Relaxed structures: P-3m1 Pr2O3(0001) on C2/c LaNbO4(22-1)

4 cells of Pr2O3(0001) on 1 of LaNbO4(22-1), with [1-100] along [1-10]; the film is strained by +3.2% and −0.5% in the plane and −1.7% along its normal. The learned potential PET-MAD placed the film on the substrate, for up to three pairs of terminations. DFT then relaxed up to 6 Å on each side of the interface, with the rest of the substrate held and the rest of the film rigid, and the same atoms of each slab alone.

The interface (12 La, 12 Nb, 84 O and 24 Pr atoms), relaxed in r2SCAN+rVV10:
132
Lattice="6.8024 0 0 -0.2877 7.8739 0 0 0 50.4" pbc="T T F"
O 1.873 7.774 7.171
O 0.297 2.491 8.085
O 4.849 0.397 8.254
O 4.539 3.755 8.405
Nb 5.467 2.11 8.779
La 2.167 3.86 8.865
La 5.449 6.08 8.9
Nb 2.239 7.867 8.864
O 3.094 6.147 9.262
O 2.919 1.815 9.54
O 0.496 7.464 9.563
O 0.176 4.456 10.163
O 5.694 1.825 10.605
O 5.033 6.434 11.147
O 2.733 4.317 11.194
O 2.504 7.765 11.527
Nb 3.298 6.074 11.772
La 0.306 0.206 11.86
La 3.699 2.14 11.959
Nb 0.369 4.144 11.995
O 1.194 2.456 12.376
O 5.445 3.862 12.597
O 0.948 5.864 12.577
O 5.133 0.619 13.29
O 3.536 5.842 13.589
O 0.923 0.578 14.297
O 3.213 2.645 14.28
O 0.655 4.026 14.521
Nb 1.478 2.327 14.848
La 4.968 4.301 14.95
La 1.587 6.273 15.009
Nb 5.365 0.374 15.112
O 5.901 6.549 15.439
O 3.631 0.056 15.68
O 5.92 2.123 15.663
O 3.02 4.733 16.371
O 1.71 2.082 16.669
O 5.612 4.692 17.377
O 1.099 6.758 17.36
O 5.631 0.266 17.601
Nb 6.166 6.441 17.928
La 3.142 0.541 18.031
La 6.564 2.513 18.09
Nb 3.252 4.487 18.192
O 4.075 2.789 18.519
O 3.806 6.236 18.743
O 1.517 4.17 18.76
O 1.194 0.972 19.451
O 6.399 6.195 19.75
O 3.768 0.916 20.478
O 6.056 3.008 20.46
O 3.539 4.388 20.696
Nb 4.324 2.67 21.025
La 1.008 4.669 21.142
La 4.467 6.6 21.181
Nb 1.428 0.756 21.273
O 2.006 2.535 21.729
O 1.937 6.899 21.662
O 6.474 0.424 21.766
O 5.932 5.093 22.655
O 4.562 2.414 22.86
O 1.631 0.758 23.528
O 3.96 7.229 23.474
O 1.786 5.078 23.658
Nb 2.187 6.953 23.982
La 6.076 0.834 24.15
La 2.64 2.966 24.208
Nb 6.157 4.794 24.51
O 0.194 3.054 24.699
O 0.043 6.599 24.829
O 4.356 4.599 24.982
O 2.471 7.539 25.711
O 6.036 0.785 26.547
O 2.812 2.649 26.554
O 6.357 4.735 26.644
Pr 0.439 6.803 27.291
Pr 0.532 2.697 27.383
Pr 4.068 4.603 27.416
Pr 3.902 0.697 27.588
O 2.716 6.423 28.013
O 5.039 2.763 28.722
O 1.486 0.901 28.766
O 5.416 6.44 28.832
O 1.489 4.136 29.083
Pr 6.327 0.43 30.426
Pr 2.699 2.501 30.431
Pr 6.19 4.423 30.415
Pr 2.651 6.289 30.374
O 3.996 0.495 30.794
O 3.882 4.453 31.031
O 0.476 2.447 31.143
O 0.449 6.432 31.091
O 6.279 0.448 32.843
O 2.806 2.416 32.843
O 6.135 4.385 32.843
O 2.662 6.353 32.843
Pr 4.009 0.488 33.466
Pr 0.535 2.457 33.466
Pr 3.865 4.425 33.466
Pr 0.392 6.394 33.466
O 1.744 0.459 34.924
O 5.073 2.427 34.924
O 1.6 4.396 34.924
O 4.929 6.364 34.924
Pr 6.284 0.432 36.381
Pr 2.811 2.4 36.381
Pr 6.14 4.368 36.381
Pr 2.667 6.337 36.381
O 4.013 0.472 37.007
O 0.539 2.44 37.007
O 3.869 4.409 37.007
O 0.396 6.377 37.007
O 6.284 0.423 38.8
O 2.811 2.392 38.8
O 6.14 4.36 38.8
O 2.667 6.329 38.8
Pr 4.011 0.463 39.461
Pr 0.538 2.431 39.461
Pr 3.868 4.4 39.461
Pr 0.394 6.368 39.461
O 1.756 0.41 40.953
O 5.085 2.378 40.953
O 1.612 4.347 40.953
O 4.941 6.315 40.953
Pr 6.304 0.312 42.489
Pr 2.831 2.28 42.489
Pr 6.16 4.248 42.489
Pr 2.687 6.217 42.489
O 4.032 0.348 43.109
O 0.559 2.317 43.109
O 3.889 4.285 43.109
O 0.415 6.254 43.109

The strained slab of P-3m1 Pr2O3(0001) alone (36 O and 24 Pr atoms), relaxed in r2SCAN+rVV10:
60
Lattice="6.8024 0 0 -0.2877 7.8739 0 0 0 30.24" pbc="T T F"
O 6.248 0.578 7.059
O 2.781 2.547 7.074
O 6.106 4.514 7.111
O 2.626 6.484 7.092
Pr 3.981 0.627 7.683
Pr 0.51 2.582 7.688
Pr 3.823 4.563 7.69
Pr 0.35 6.539 7.687
O 1.707 0.534 9.181
O 5.06 2.462 9.195
O 1.605 4.435 9.198
O 4.909 6.438 9.186
Pr 2.79 2.435 10.649
Pr 6.126 4.399 10.648
Pr 2.651 6.367 10.65
Pr 6.26 0.468 10.65
O 3.989 0.501 11.281
O 0.52 2.474 11.284
O 3.858 4.442 11.277
O 0.379 6.407 11.273
O 6.266 0.447 13.05
O 2.793 2.415 13.05
O 6.122 4.383 13.05
O 2.649 6.352 13.05
Pr 3.996 0.487 13.673
Pr 0.522 2.456 13.673
Pr 3.852 4.424 13.673
Pr 0.379 6.393 13.673
O 1.731 0.458 15.131
O 5.06 2.426 15.131
O 1.587 4.395 15.131
O 4.916 6.363 15.131
Pr 6.271 0.43 16.588
Pr 2.798 2.399 16.588
Pr 6.127 4.367 16.588
Pr 2.654 6.336 16.588
O 4 0.471 17.214
O 0.527 2.439 17.214
O 3.856 4.408 17.214
O 0.383 6.376 17.214
O 6.271 0.422 19.007
O 2.798 2.391 19.007
O 6.127 4.359 19.007
O 2.654 6.328 19.007
Pr 3.998 0.462 19.668
Pr 0.525 2.43 19.668
Pr 3.855 4.399 19.668
Pr 0.382 6.367 19.668
O 1.743 0.409 21.16
O 5.072 2.377 21.16
O 1.599 4.346 21.16
O 4.928 6.314 21.16
Pr 6.291 0.31 22.696
Pr 2.818 2.279 22.696
Pr 6.148 4.247 22.696
Pr 2.674 6.216 22.696
O 4.019 0.347 23.316
O 0.546 2.316 23.316
O 3.876 4.284 23.316
O 0.403 6.252 23.316
